Relaxed crystal structures

Rh2PbBi (P-6m2), relaxed in r2SCAN:
{"group": "P-6m2", "cell": {"a": 4.099, "c": 5.715}, "sites": [["Rh", "2g", 0, 0, 0.252], ["Pb", "1c", "1/3", "2/3", 0], ["Bi", "1f", "2/3", "1/3", 0.5]]}

Zr2Rh2PbBi (P-4m2), relaxed in r2SCAN:
{"group": "P-4m2", "cell": {"a": 4.531, "c": 6.419}, "sites": [["Pb", "1a", 0, 0, 0], ["Bi", "1c", 0.5, 0.5, 0.5], ["Zr", "1b", 0.5, 0.5, 0], ["Zr", "1d", 0, 0, 0.5], ["Rh", "2g", 0, 0.5, 0.2524]]}

Zr2Ir2PbBi (P-4m2), relaxed in r2SCAN:
{"group": "P-4m2", "cell": {"a": 4.556, "c": 6.455}, "sites": [["Pb", "1a", 0, 0, 0], ["Bi", "1c", 0.5, 0.5, 0.5], ["Zr", "1b", 0.5, 0.5, 0], ["Zr", "1d", 0, 0, 0.5], ["Ir", "2g", 0, 0.5, 0.252]]}

Zr3Ir3PbBi2 (Imm2), relaxed in r2SCAN:
{"group": "Imm2", "cell": {"a": 4.538, "b": 13.714, "c": 6.456}, "sites": [["Pb", "2a", 0, 0, 0], ["Bi", "4d", 0, 0.3326, -0.0005], ["Zr", "2a", 0, 0, 0.4959], ["Zr", "4d", 0, 0.335, 0.4989], ["Ir", "2b", 0, 0.5, 0.2449], ["Ir", "4d", 0, 0.1666, 0.249]]}

Hf6IrPbBi (P-6), relaxed in r2SCAN:
{"group": "P-6", "cell": {"a": 7.953, "c": 3.584}, "sites": [["Hf", "3j", 0.61, 0.0026, 0], ["Hf", "3k", 0.2459, -0.0014, 0.5], ["Ir", "1a", 0, 0, 0], ["Pb", "1d", "1/3", "2/3", 0.5], ["Bi", "1f", "2/3", "1/3", 0.5]]}

Ir3PbBi2 (P6/mmm), relaxed in r2SCAN:
{"group": "P6/mmm", "cell": {"a": 5.77, "c": 4.603}, "sites": [["Ir", "3f", 0.5, 0, 0], ["Pb", "1a", 0, 0, 0], ["Bi", "2d", "1/3", "2/3", 0.5]]}

IrPb (P6/mmm), relaxed in r2SCAN:
{"group": "P6/mmm", "cell": {"a": 5.731, "c": 4.508}, "sites": [["Ir", "3f", 0.5, 0, 0], ["Pb", "1a", 0, 0, 0], ["Pb", "2d", "1/3", "2/3", 0.5]]}

Hf2Ir2PbBi (P-4m2), relaxed in r2SCAN:
{"group": "P-4m2", "cell": {"a": 4.538, "c": 6.423}, "sites": [["Pb", "1a", 0, 0, 0], ["Bi", "1c", 0.5, 0.5, 0.5], ["Hf", "1b", 0.5, 0.5, 0], ["Hf", "1d", 0, 0, 0.5], ["Ir", "2g", 0, 0.5, 0.2522]]}

HfPtPb (F-43m), relaxed in r2SCAN:
{"group": "F-43m", "cell": {"a": 6.434}, "sites": [["Pb", "4a", 0, 0, 0], ["Hf", "4b", 0.5, 0.5, 0.5], ["Pt", "4c", 0.25, 0.25, 0.25]]}

Hf3Ir3PbBi2 (Imm2), relaxed in r2SCAN:
{"group": "Imm2", "cell": {"a": 4.52, "b": 13.65, "c": 6.431}, "sites": [["Pb", "2a", 0, 0, 0], ["Bi", "4d", 0, 0.3326, -0.0002], ["Hf", "2a", 0, 0, 0.4965], ["Hf", "4d", 0, 0.3352, 0.4992], ["Ir", "2b", 0, 0.5, 0.2451], ["Ir", "4d", 0, 0.1666, 0.2496]]}
